Relaxed surfaces of V5Si4 (Pnma)

Miller indices refer to the conventional cell with roughly a = 6.2 Å, b = 12.0 Å, c = 6.2 Å. A slab's termination, or an adsorbate's site, needn't be the most stable one. Unless it was free, the lattice is the bulk crystal's, which may come from another functional.

A (111) slab (48 Si and 60 V atoms, net moment 5.6 μB), relaxed in r2SCAN:
108
Lattice="8.8182 0 0 4.3329 12.9822 0 0 0 26.6153" pbc="T T F"
V 4.26 7.55 7.29
Si 10.558 12.656 7.344
Si 12.838 12.856 7.488
Si 3.41 3.229 7.765
V 10.028 4.236 7.806
Si 5.866 5.785 7.811
V 6.991 7.988 7.822
V 4.359 1.033 8.001
Si 7.989 2.877 8.028
V 1.384 1.493 8.264
Si 9.181 9.522 8.321
Si 7.072 12.292 8.257
V 11.606 10.545 8.413
Si 5.104 9.546 8.499
V 3.559 5.632 8.676
V 10.066 7.218 8.694
V 8.082 5.528 8.788
V 5.691 3.487 9.003
V 9.325 11.855 9.353
Si 3.282 8.131 9.487
V 7.348 0.909 9.572
V 7.158 10.203 9.645
V 4.988 11.863 9.551
Si 10.356 5.188 9.931
Si 8.089 7.972 9.963
V 5.66 7.255 10.143
Si 4.952 1.341 10.204
V 2.86 2.956 10.314
V 8.703 3.419 10.387
Si 11.481 11.601 10.478
Si 0.867 1.256 10.583
V 2.901 0.02 10.667
Si 6.825 4.932 10.75
Si 4.45 4.912 10.796
V 10.145 9.279 10.804
V 4.27 9.698 11.005
V 8.746 6.244 11.434
V 2.852 6.727 11.622
Si 8.564 11.084 11.6
Si 6.185 11.048 11.68
V 5.779 2.955 11.753
Si 7.79 1.724 11.993
Si 1.492 4.398 12.132
V 4.302 12.524 12.112
V 5.818 0.018 12.183
Si 3.709 1.612 12.266
V 7.302 8.748 12.303
Si 4.918 8.022 12.578
Si 11.529 10.724 12.592
V 5.79 5.804 12.769
V 8.01 4.154 12.88
Si 9.674 7.902 12.879
V 1.314 2.025 13.03
V 3.701 4.108 12.984
V 4.965 10.371 13.631
V 7.352 12.454 13.586
Si 7.81 6.577 13.736
V 9.474 10.325 13.736
V 11.694 8.675 13.846
Si 5.955 3.755 14.024
Si 3.748 6.457 14.037
V 10.182 5.731 14.312
Si 4.957 12.867 14.35
V 7.333 1.479 14.432
V 4.364 1.956 14.503
Si 7.174 10.081 14.484
Si 9.694 12.756 14.622
Si 2.481 3.431 14.935
V 11.705 11.524 14.862
Si 8.92 3.395 15.015
V 5.814 7.752 14.993
V 8.738 8.235 15.181
V 4.395 4.781 15.61
V 7.339 5.201 15.811
Si 4.215 9.567 15.819
V 1.432 1.477 15.948
Si 10.659 9.547 15.866
Si 3.466 0.241 16.033
Si 6.003 2.878 16.137
V 8.781 11.06 16.228
V 5.805 11.523 16.301
Si 8.199 0.156 16.411
V 3.006 7.225 16.473
Si 9.395 6.508 16.652
Si 7.128 9.292 16.685
V 5.803 0.588 17.043
V 1.508 4.276 16.971
V 3.678 2.616 17.064
Si 5.384 6.349 17.128
V 8.159 2.625 17.262
V 11.793 10.993 17.612
V 9.402 8.951 17.827
V 7.418 7.261 17.921
V 5.107 8.848 17.939
Si 3.562 4.933 18.116
V 5.878 3.935 18.202
Si 8.303 4.957 18.294
V 2.949 0.004 18.352
Si 1.594 2.187 18.358
V 8.792 0.464 18.615
Si 9.495 11.602 18.587
V 10.494 6.491 18.794
Si 11.618 8.694 18.804
V 7.456 10.243 18.81
Si 5.256 11.25 18.85
Si 4.646 1.623 19.127
Si 6.927 1.824 19.272
V 4.406 6.929 19.326

A (130) slab (64 Si and 80 V atoms, net moment 18.2 μB), relaxed in r2SCAN with the first 68 atoms held:
144
Lattice="6.2891 0 0 0 22.2031 0 0 0 29.1754" pbc="T T F"
V 1.032 1.692 11.606
Si 3.782 15.538 11.602
V 1.123 19.078 11.629
Si 3.378 20.286 11.564
V 4.267 7.873 11.697
V 1.123 11.749 11.739
V 4.267 0.544 11.807
Si 0.638 4.083 11.834
V 4.176 17.93 11.83
Si 0.234 21.539 11.872
V 3.053 3.445 12.255
V 2.113 5.93 12.422
Si 6.055 9.705 12.354
Si 1.017 14.358 12.379
V 4.176 11.111 12.714
Si 5.273 2.683 12.757
Si 0.234 7.335 12.782
V 3.236 13.596 12.881
Si 5.652 12.957 13.301
V 2.022 16.496 13.329
Si 6.055 17.705 13.264
V 2.113 21.314 13.306
V 5.166 5.292 13.397
V 2.022 9.167 13.439
Si 2.507 1.502 13.534
V 5.257 15.349 13.53
V 5.166 20.166 13.506
Si 2.911 18.957 13.572
V 0.092 0.864 13.955
V 1.032 3.348 14.122
Si 3.378 7.124 14.054
Si 2.128 11.776 14.079
V 5.257 8.53 14.414
Si 4.161 0.102 14.456
Si 2.911 4.754 14.481
V 6.197 11.014 14.581
Si 3.782 10.376 15.001
V 1.123 13.915 15.029
Si 3.378 15.124 14.963
V 1.032 18.733 15.006
V 4.267 2.711 15.097
V 1.123 6.586 15.138
V 4.176 12.767 15.23
V 4.267 17.585 15.206
Si 0.638 21.124 15.234
Si 0.234 16.376 15.272
V 3.053 20.485 15.654
V 2.113 0.767 15.821
Si 6.055 4.543 15.754
Si 1.017 9.195 15.779
V 4.176 5.948 16.113
Si 0.234 2.173 16.181
Si 5.273 19.723 16.156
V 3.236 8.433 16.28
Si 5.652 7.795 16.701
V 2.022 11.334 16.729
Si 6.055 12.542 16.663
V 2.113 16.151 16.705
V 5.166 0.129 16.796
V 2.022 4.005 16.838
V 5.257 10.186 16.929
V 5.166 15.004 16.906
Si 2.507 18.543 16.934
Si 2.911 13.795 16.971
V 0.092 17.904 17.354
Si 3.378 1.961 17.453
Si 2.128 6.614 17.478
V 1.032 20.389 17.521
Si 1.982 0.096 7.348
V 5.137 18.833 7.695
V 6.043 21.484 7.847
Si 3.648 20.73 7.947
Si 0.689 9.197 8.133
Si 3.663 3.35 8.178
Si 6.281 4.346 8.342
V 0.946 6.698 8.261
V 4.057 0.902 8.437
V 1.233 2.126 8.533
V 1.105 17.043 8.571
V 4.319 5.752 8.737
Si 1.046 19.613 8.712
V 2.968 8.668 8.924
Si 6.2 14.906 8.936
V 1.897 10.998 9.114
Si 5.3 8.008 9.187
Si 0.236 12.586 9.345
V 4.207 16.353 9.298
V 3.241 18.843 9.479
Si 5.995 0.743 9.85
V 2.05 4.206 9.88
Si 5.673 18.218 9.921
V 5.184 20.621 10.037
V 2.014 21.651 9.955
Si 2.475 6.636 10.087
V 5.268 10.444 10.066
Si 2.969 1.943 10.228
V 2.033 14.344 10.203
V 5.174 3.159 10.264
V 0.054 6.018 10.49
Si 3.412 12.253 10.566
V 1.042 8.511 10.679
Si 2.171 16.963 10.717
V 5.267 13.711 10.984
Si 4.111 5.289 11.129
Si 2.948 9.922 11.069
V 6.196 16.218 11.203
Si 4.091 17.128 17.768
V 5.252 3.331 17.86
Si 2.906 21.853 17.876
V 6.207 5.839 18.048
V 1.09 8.721 18.289
Si 3.784 5.197 18.419
Si 3.317 9.94 18.352
V 4.223 19.774 18.355
V 1.082 1.419 18.517
V 1.137 13.472 18.476
Si 0.774 15.949 18.625
V 4.206 7.622 18.664
Si 0.249 11.146 18.666
V 4.252 12.466 18.697
V 3.107 15.205 19.091
V 2.134 17.886 19.29
Si 6.092 21.504 19.28
V 4.333 0.832 19.431
Si 0.958 3.859 19.356
Si 5.44 14.525 19.411
V 3.259 3.175 19.622
Si 0.079 19.194 19.703
V 5.185 17.017 19.828
V 1.994 6.099 19.861
V 2.204 20.651 19.899
V 5.046 9.834 20.106
V 2.1 10.941 20.113
V 5.313 5.183 20.248
Si 6.243 7.507 20.191
Si 2.612 8.562 20.342
Si 5.536 2.657 20.395
V 6.279 12.602 20.655
Si 2.323 13.281 20.738
Si 3.868 18.982 20.775
V 1.041 15.304 20.903
Si 4.088 11.842 21.318
Si 3.15 16.664 21.254
V 4.331 14.461 21.426
